Relaxed structures: Al0.25Ga0.75N/Al0.125Ga0.875N on GaN(0001)

Each layer is strained to the substrate's lattice, and an alloy is one quasirandom cell.

A superlattice of the two layers (Al10Ga38N48), relaxed in r2SCAN:
96
Lattice="6.364 0 0 -3.182 5.5114 0 0 0 30.8073" pbc="T T T"
N 3.183 1.837 0.643
N -0.003 1.879 0.67
N -1.555 4.568 0.667
N 1.553 4.57 0.658
Ga 1.592 0.917 1.273
Ga 4.77 0.914 1.28
Al 0.002 3.675 1.277
Ga 3.178 3.674 1.279
N 1.628 0.938 3.223
N 4.738 0.898 3.241
N 0.037 3.696 3.17
N 3.148 3.654 3.245
Ga 0.001 1.843 3.817
Al 3.185 1.837 3.826
Ga -1.584 4.59 3.823
Al 1.587 4.591 3.815
N 3.183 1.834 5.722
N 1.587 4.593 5.713
N 0.001 1.84 5.763
N -1.585 4.594 5.773
Ga 1.594 0.924 6.396
Ga 4.772 0.916 6.382
Ga 0.008 3.675 6.397
Ga 3.176 3.673 6.371
N 4.809 0.937 8.345
N 3.18 3.676 8.324
N 1.556 0.939 8.357
N 0.003 3.635 8.351
Al -0.001 1.839 8.962
Ga 3.185 1.837 8.956
Ga -1.59 4.591 8.965
Ga 1.59 4.594 8.966
N 3.185 1.839 10.902
N -0.004 1.878 10.867
N -1.56 4.572 10.925
N 1.559 4.576 10.919
Ga 1.585 0.924 11.519
Ga 4.779 0.92 11.531
Al 0.003 3.67 11.511
Ga 3.179 3.676 11.539
N 0.038 3.693 13.405
N 1.623 0.94 13.471
N 4.742 0.899 13.493
N 3.147 3.656 13.498
Ga 0.001 1.848 14.075
Al 3.184 1.838 14.067
Ga -1.58 4.588 14.067
Al 1.584 4.589 14.065
N 3.182 1.836 15.954
N 0 1.88 16.025
N -1.553 4.571 16.022
N 1.551 4.57 15.966
Ga 1.597 0.92 16.62
Ga 4.768 0.912 16.611
Al 0.006 3.678 16.622
Ga 3.175 3.673 16.61
N 0.003 3.677 18.517
N 1.594 0.919 18.57
N 4.771 0.917 18.565
N 3.18 3.674 18.568
Ga 0 1.844 19.187
Ga 3.183 1.836 19.204
Ga -1.584 4.59 19.191
Ga 1.585 4.591 19.196
N -0.001 1.839 21.142
N 3.182 1.835 21.161
N -1.587 4.593 21.15
N 1.587 4.593 21.154
Ga 1.586 0.919 21.791
Ga 4.778 0.92 21.794
Ga -0.001 3.67 21.793
Ga 3.182 3.676 21.782
N -0.001 3.633 23.75
N 3.181 3.677 23.735
N 1.552 0.938 23.755
N 4.81 0.938 23.757
Al 0 1.84 24.368
Ga 3.181 1.836 24.362
Ga -1.588 4.592 24.371
Ga 1.587 4.592 24.37
N 3.181 1.838 26.311
N 0 1.879 26.27
N -1.557 4.574 26.327
N 1.555 4.574 26.327
Ga 1.581 0.922 26.931
Ga 4.781 0.922 26.928
Al -0.001 3.668 26.92
Ga 3.181 3.678 26.937
N -0.002 3.67 28.818
N 1.585 0.917 28.886
N 4.778 0.918 28.882
N 3.182 3.677 28.888
Ga -0.002 1.847 29.515
Ga 3.182 1.837 29.505
Ga -1.582 4.586 29.509
Ga 1.58 4.587 29.505
